Relaxed crystal structures

CsEu2Nb3O10 (P4/mmm), relaxed in r2SCAN:
{"group": "P4/mmm", "cell": {"a": 3.946, "c": 15.327}, "sites": [["Cs", "1a", 0, 0, 0], ["Eu", "2g", 0, 0, 0.3555], ["Nb", "1d", 0.5, 0.5, 0.5], ["Nb", "2h", 0.5, 0.5, 0.2199], ["O", "2e", 0, 0.5, 0.5], ["O", "2h", 0.5, 0.5, 0.1048], ["O", "2h", 0.5, 0.5, 0.3724], ["O", "4i", 0, 0.5, 0.2478]]}

EuMg(SO4)2 (P-3), relaxed in r2SCAN:
{"group": "P-3", "cell": {"a": 4.958, "c": 7.096}, "sites": [["Mg", "1a", 0, 0, 0], ["Eu", "1b", 0, 0, 0.5], ["S", "2d", "1/3", "2/3", 0.2502], ["O", "2d", "1/3", "2/3", 0.4587], ["O", "6g", 0.2586, 0.3542, 0.1848]]}

EuBe2Si2O7 (C2), relaxed in r2SCAN:
{"group": "C2", "cell": {"a": 12.297, "b": 4.634, "c": 4.831, "beta": 111.37}, "sites": [["Eu", "2b", 0, 0, 0.5], ["O", "2a", 0, 0.3676, 0], ["Si", "4c", 0.3727, -0.0011, 0.7866], ["Be", "4c", 0.2476, 0.9869, 0.1642], ["O", "4c", 0.3632, 0.9221, 0.4527], ["O", "4c", 0.3708, 0.3421, 0.835], ["O", "4c", 0.2283, 0.3423, 0.1215]]}
